Relaxed crystal structures

Cd6SnSe8 (F-43m), relaxed in r2SCAN+rVV10:
{"group": "F-43m", "cell": {"a": 11.927}, "sites": [["Sn", "4a", 0, 0, 0], ["Cd", "24g", 0.9727, 0.25, 0.25], ["Se", "16e", 0.124, 0.124, 0.124], ["Se", "16e", 0.6089, 0.6089, 0.6089]]}

Cd14GeSe16 (I-42m), relaxed in r2SCAN+rVV10:
{"group": "I-42m", "cell": {"a": 12.038, "c": 12.041}, "sites": [["Ge", "2a", 0, 0, 0], ["Cd", "4c", 0, 0.5, 0], ["Cd", "8i", 0.2558, 0.2558, 0.0028], ["Cd", "16j", 0.244, 0.9862, 0.2591], ["Se", "8i", 0.1146, 0.1146, 0.1158], ["Se", "8i", 0.1113, 0.1113, 0.6062], ["Se", "16j", 0.1269, 0.625, 0.128]]}

Cd13In2Se16 (I-42m), relaxed in r2SCAN+rVV10:
{"group": "I-42m", "cell": {"a": 12.092, "c": 12.053}, "sites": [["Cd", "2a", 0, 0, 0], ["In", "4c", 0, 0.5, 0], ["Cd", "8i", 0.2575, 0.2575, 0.0132], ["Cd", "16j", 0.2409, 0.9921, 0.256], ["Se", "8i", 0.1264, 0.1264, 0.126], ["Se", "8i", 0.1092, 0.1092, 0.6107], ["Se", "16j", 0.1249, 0.6246, 0.1241]]}

Cd30SiSe32 (P-43m), relaxed in r2SCAN+rVV10:
{"group": "P-43m", "cell": {"a": 12.111}, "sites": [["Si", "1a", 0, 0, 0], ["Cd", "3c", 0, 0.5, 0.5], ["Cd", "3d", 0.5, 0, 0], ["Cd", "12i", 0.2516, 0.2516, 0.9954], ["Cd", "12i", 0.2591, 0.2591, 0.5067], ["Se", "4e", 0.1103, 0.1103, 0.1103], ["Se", "4e", 0.6093, 0.6093, 0.6093], ["Se", "12i", 0.1262, 0.1262, 0.6227], ["Se", "12i", 0.6272, 0.6272, 0.1261]]}

Cd14GeSe16 (Cm), relaxed in r2SCAN+rVV10:
{"group": "Cm", "cell": {"a": 11.973, "b": 17.01, "c": 10.421, "beta": 124.89}, "sites": [["Ge", "2a", 0.0035, 0, 0.0015], ["Cd", "2a", 0.4993, 0, -0.0119], ["Cd", "4b", 0.0076, 0.2502, 0.0042], ["Cd", "4b", 0.3645, 0.1212, 0.2484], ["Cd", "4b", 0.8948, 0.1222, 0.2762], ["Cd", "2a", 0.7446, 0, 0.5], ["Cd", "4b", 0.2402, 0.2425, 0.5035], ["Cd", "4b", 0.6147, 0.1155, 0.7486], ["Cd", "4b", 0.1303, 0.1294, 0.7414], ["Se", "2a", 0.2182, 0, 0.244], ["Se", "2a", 0.7481, 0, 0.2506], ["Se", "4b", 0.2551, 0.253, 0.2575], ["Se", "4b", 0.6193, 0.126, 0.4991], ["Se", "4b", 0.1446, 0.1066, 0.5068], ["Se", "2a", 0.4646, 0, 0.7194], ["Se", "2a", 0.002, 0, 0.77], ["Se", "4b", 0.5008, 0.2492, 0.7497], ["Se", "4b", 0.883, 0.114, 0.0003], ["Se", "4b", 0.3757, 0.1263, 0.0047]]}

Cd14SnSe16 (Cm), relaxed in r2SCAN+rVV10:
{"group": "Cm", "cell": {"a": 12.055, "b": 17.078, "c": 10.462, "beta": 125.09}, "sites": [["Sn", "2a", 0.0057, 0, 0.0058], ["Cd", "2a", 0.4996, 0, -0.0133], ["Cd", "4b", 0.0065, 0.2527, 0.0038], ["Cd", "4b", 0.3698, 0.1219, 0.2518], ["Cd", "4b", 0.8927, 0.124, 0.2792], ["Cd", "2a", 0.7419, 0, 0.4952], ["Cd", "4b", 0.2408, 0.2419, 0.5036], ["Cd", "4b", 0.612, 0.1166, 0.7469], ["Cd", "4b", 0.1309, 0.1303, 0.7406], ["Se", "2a", 0.2365, 0, 0.2641], ["Se", "2a", 0.7481, 0, 0.2487], ["Se", "4b", 0.2538, 0.2513, 0.2573], ["Se", "4b", 0.623, 0.1265, 0.5023], ["Se", "4b", 0.143, 0.1074, 0.5056], ["Se", "2a", 0.4656, 0, 0.7191], ["Se", "2a", 0.002, 0, 0.7577], ["Se", "4b", 0.5001, 0.2498, 0.75], ["Se", "4b", 0.8764, 0.1213, 0.0025], ["Se", "4b", 0.3754, 0.1247, 0.0046]]}

Cd14SnSe16 (Cm), relaxed in r2SCAN+rVV10:
{"group": "Cm", "cell": {"a": 17.159, "b": 8.556, "c": 11.982, "beta": 90.02}, "sites": [["Sn", "2a", 0.0011, 0, 0.0037], ["Cd", "2a", 0.4942, 0, 1.0187], ["Cd", "2a", 0.7475, 0, 0.9694], ["Cd", "4b", 0.1243, 0.2456, 0.2428], ["Cd", "4b", 0.3766, 0.2295, 0.2426], ["Cd", "2a", -0.0022, 0, 0.5003], ["Cd", "2a", 0.2522, 0, 0.4993], ["Cd", "2a", 0.5023, 0, 0.5008], ["Cd", "2a", 0.7466, 0, 0.4992], ["Cd", "4b", 0.137, 0.2437, 0.7572], ["Cd", "4b", 0.363, 0.2518, 0.7561], ["Se", "2a", 0.1303, 0, 0.1053], ["Se", "2a", 0.3576, 0, 0.1057], ["Se", "2a", 0.6289, 0, 0.1191], ["Se", "2a", 0.8762, 0, 0.1197], ["Se", "4b", 0.2502, 0.2502, 0.3698], ["Se", "4b", 0.0002, 0.2501, 0.372], ["Se", "2a", 0.1249, 0, 0.6233], ["Se", "2a", 0.3774, 0, 0.6287], ["Se", "2a", 0.6243, 0, 0.6343], ["Se", "2a", 0.8725, 0, 0.6267], ["Se", "4b", -0.0003, 0.244, 0.8773], ["Se", "4b", 0.2507, 0.2183, 0.8963]]}

Cd14SnSe16 (Cm), relaxed in r2SCAN:
{"group": "Cm", "cell": {"a": 17.278, "b": 8.614, "c": 12.065, "beta": 90.01}, "sites": [["Sn", "2a", 0.0008, 0, 0.0035], ["Cd", "2a", 0.495, 0, 0.0186], ["Cd", "2a", 0.7473, 0, 0.97], ["Cd", "4b", 0.124, 0.2468, 0.2435], ["Cd", "4b", 0.3769, 0.2308, 0.2438], ["Cd", "2a", -0.0016, 0, 0.4999], ["Cd", "2a", 0.2519, 0, 0.499], ["Cd", "2a", 0.5015, 0, 0.5016], ["Cd", "2a", 0.747, 0, 0.4985], ["Cd", "4b", 0.1365, 0.2444, 0.756], ["Cd", "4b", 0.3633, 0.2527, 0.755], ["Se", "2a", 0.1282, 0, 0.1074], ["Se", "2a", 0.36, 0, 0.1084], ["Se", "2a", 0.6289, 0, 0.1196], ["Se", "2a", 0.8765, 0, 0.1194], ["Se", "4b", 0.2501, 0.25, 0.3697], ["Se", "4b", 0.0003, 0.2505, 0.3729], ["Se", "2a", 0.125, 0, 0.6233], ["Se", "2a", 0.3768, 0, 0.6287], ["Se", "2a", 0.6244, 0, 0.6329], ["Se", "2a", 0.8729, 0, 0.6255], ["Se", "4b", -0.0004, 0.2432, 0.8777], ["Se", "4b", 0.2505, 0.2214, 0.8935]]}

Cd30TiSe32 (P-43m), relaxed in r2SCAN+rVV10:
{"group": "P-43m", "cell": {"a": 12.126}, "sites": [["Ti", "1a", 0, 0, 0], ["Cd", "3c", 0, 0.5, 0.5], ["Cd", "3d", 0.5, 0, 0], ["Cd", "12i", 0.2532, 0.2532, 0.9967], ["Cd", "12i", 0.2587, 0.2587, 0.5075], ["Se", "4e", 0.115, 0.115, 0.115], ["Se", "4e", 0.6097, 0.6097, 0.6097], ["Se", "12i", 0.1258, 0.1258, 0.6236], ["Se", "12i", 0.6261, 0.6261, 0.127]]}

Cd14SnSe16 (Cmm2), relaxed in r2SCAN+rVV10:
{"group": "Cmm2", "cell": {"a": 17.105, "b": 8.629, "c": 11.984}, "sites": [["Sn", "2a", 0, 0, 0.9944], ["Cd", "4d", 0.2554, 0, 0.0061], ["Cd", "8f", 0.1234, 0.2725, 0.244], ["Cd", "2a", 0, 0, 0.4983], ["Cd", "2b", 0, 0.5, 0.5024], ["Cd", "4d", 0.2514, 0, 0.4996], ["Cd", "8f", 0.123, 0.2458, 0.7563], ["Se", "4d", 0.1203, 0, 0.1253], ["Se", "4d", 0.3888, 0, 0.1064], ["Se", "4c", 0.25, 0.25, 0.3706], ["Se", "4e", 0, 0.2513, 0.3755], ["Se", "4d", 0.1251, 0, 0.6265], ["Se", "4d", 0.3758, 0, 0.6323], ["Se", "4e", 0, 0.2583, 0.8935], ["Se", "4c", 0.25, 0.25, 0.8794]]}

Cd14SnSe16 (Pma2), relaxed in r2SCAN+rVV10:
{"group": "Pma2", "cell": {"a": 8.62, "b": 17.133, "c": 11.958}, "sites": [["Sn", "2c", 0.25, 0.1238, 0.9979], ["Cd", "2c", 0.25, 0.3765, -0.0055], ["Cd", "2c", 0.25, 0.6322, 0.013], ["Cd", "2a", 0, 0, 0.2346], ["Cd", "2b", 0, 0.5, 0.2535], ["Cd", "4d", 0.9775, 0.2465, 0.2435], ["Cd", "2c", 0.25, 0.1203, 0.4995], ["Cd", "2c", 0.25, 0.3717, 0.4985], ["Cd", "2c", 0.25, 0.6289, 0.5028], ["Cd", "2c", 0.25, 0.8785, 0.4997], ["Cd", "2a", 0, 0, 0.7656], ["Cd", "2b", 0, 0.5, 0.7491], ["Cd", "4d", 0.0037, 0.2463, 0.7561], ["Se", "2c", 0.25, 0.9948, 0.1033], ["Se", "2c", 0.25, 0.2464, 0.1251], ["Se", "2c", 0.25, 0.4996, 0.1268], ["Se", "2c", 0.25, 0.7689, 0.1058], ["Se", "4d", 0.9998, 0.121, 0.3721], ["Se", "4d", 0.9988, 0.3708, 0.373], ["Se", "2c", 0.25, -0.0009, 0.6373], ["Se", "2c", 0.25, 0.2464, 0.6262], ["Se", "2c", 0.25, 0.4994, 0.6218], ["Se", "2c", 0.25, 0.7546, 0.631], ["Se", "4d", 0.991, 0.126, 0.8961], ["Se", "4d", -0.005, 0.3749, 0.8766]]}

Cd14TiSe16 (Pma2), relaxed in r2SCAN+rVV10:
{"group": "Pma2", "cell": {"a": 8.606, "b": 17.11, "c": 11.91}, "sites": [["Ti", "2c", 0.25, 0.1245, 1.0002], ["Cd", "2c", 0.25, 0.375, 0.996], ["Cd", "2c", 0.25, 0.6314, 0.0136], ["Cd", "2a", 0, 0, 0.2331], ["Cd", "2b", 0, 0.5, 0.2547], ["Cd", "4d", 0.9784, 0.2458, 0.2397], ["Cd", "2c", 0.25, 0.1196, 0.4992], ["Cd", "2c", 0.25, 0.3708, 0.497], ["Cd", "2c", 0.25, 0.6303, 0.5029], ["Cd", "2c", 0.25, 0.8783, 0.4993], ["Cd", "2a", 0, 0, 0.7671], ["Cd", "2b", 0, 0.5, 0.7477], ["Cd", "4d", 0.0045, 0.2463, 0.7579], ["Se", "2c", 0.25, 0.0035, 0.1007], ["Se", "2c", 0.25, 0.2414, 0.1198], ["Se", "2c", 0.25, 0.4987, 0.1276], ["Se", "2c", 0.25, 0.7696, 0.1018], ["Se", "4d", 0.9995, 0.1208, 0.3711], ["Se", "4d", 0.998, 0.3694, 0.3718], ["Se", "2c", 0.25, -0.0015, 0.6381], ["Se", "2c", 0.25, 0.2459, 0.6261], ["Se", "2c", 0.25, 0.4994, 0.6198], ["Se", "2c", 0.25, 0.7554, 0.6333], ["Se", "4d", 0.0102, 0.1255, 0.8991], ["Se", "4d", -0.0047, 0.3753, 0.8769]]}

Cd14TiSe16 (P-42m), relaxed in r2SCAN+rVV10:
{"group": "P-42m", "cell": {"a": 6.076, "c": 23.806}, "sites": [["Ti", "1a", 0, 0, 0], ["Cd", "4m", 0, 0.5, 0.1132], ["Cd", "2g", 0, 0, 0.2406], ["Cd", "2h", 0.5, 0.5, 0.2438], ["Cd", "4m", 0, 0.5, 0.3711], ["Cd", "1c", 0, 0, 0.5], ["Cd", "1b", 0.5, 0.5, 0.5], ["Se", "4n", 0.2453, 0.2453, 0.0483], ["Se", "4n", 0.2478, 0.2478, 0.3067], ["Se", "4n", 0.2501, 0.2501, 0.5644], ["Se", "4n", 0.2534, 0.2534, 0.8222]]}

Cd14TiSe16 (P-421m), relaxed in r2SCAN+rVV10:
{"group": "P-42_1m", "cell": {"a": 6.078, "c": 47.602}, "sites": [["Ti", "2c", 0, 0.5, 0.0569], ["Cd", "2a", 0, 0, 0], ["Cd", "2b", 0, 0, 0.5], ["Cd", "4d", 0, 0, 0.1133], ["Cd", "4d", 0, 0, 0.2422], ["Cd", "4d", 0, 0, 0.3711], ["Cd", "2c", 0, 0.5, 0.177], ["Cd", "2c", 0, 0.5, 0.8213], ["Cd", "2c", 0, 0.5, 0.3066], ["Cd", "2c", 0, 0.5, 0.6932], ["Cd", "2c", 0, 0.5, 0.4355], ["Cd", "2c", 0, 0.5, 0.5644], ["Se", "4e", 0.2436, 0.7436, 0.0324], ["Se", "4e", 0.2538, 0.7538, 0.9192], ["Se", "4e", 0.2535, 0.7535, 0.1456], ["Se", "4e", 0.2524, 0.7524, 0.79], ["Se", "4e", 0.2504, 0.7504, 0.2745], ["Se", "4e", 0.2503, 0.7503, 0.6611], ["Se", "4e", 0.2501, 0.7501, 0.4033], ["Se", "4e", 0.25, 0.75, 0.5322]]}
